Relaxed structures from a DFT study of ZrH2 (I4/mmm)

They can include metastable forms and reference structures, such as a clean host or a free molecule. Learned potentials proposed many of the starting structures, and made any amorphous part.

A crystal (2 H and 1 Zr atoms), relaxed in rev-vdW-DF2:
3
Lattice="0 2.3968 2.3968 2.3968 0 2.3968 2.3968 2.3968 0" pbc="T T T"
Zr 0 0 0
H 1.198 1.198 1.198
H 3.595 3.595 3.595

A crystal (2 H and 1 Zr atoms), relaxed in rev-vdW-DF2:
3
Lattice="-1.7626 1.7626 2.2008 1.7626 -1.7626 2.2008 1.7626 1.7626 -2.2008" pbc="T T T"
Zr 0 0 0
H 1.763 0 1.1
H 0 1.763 1.1
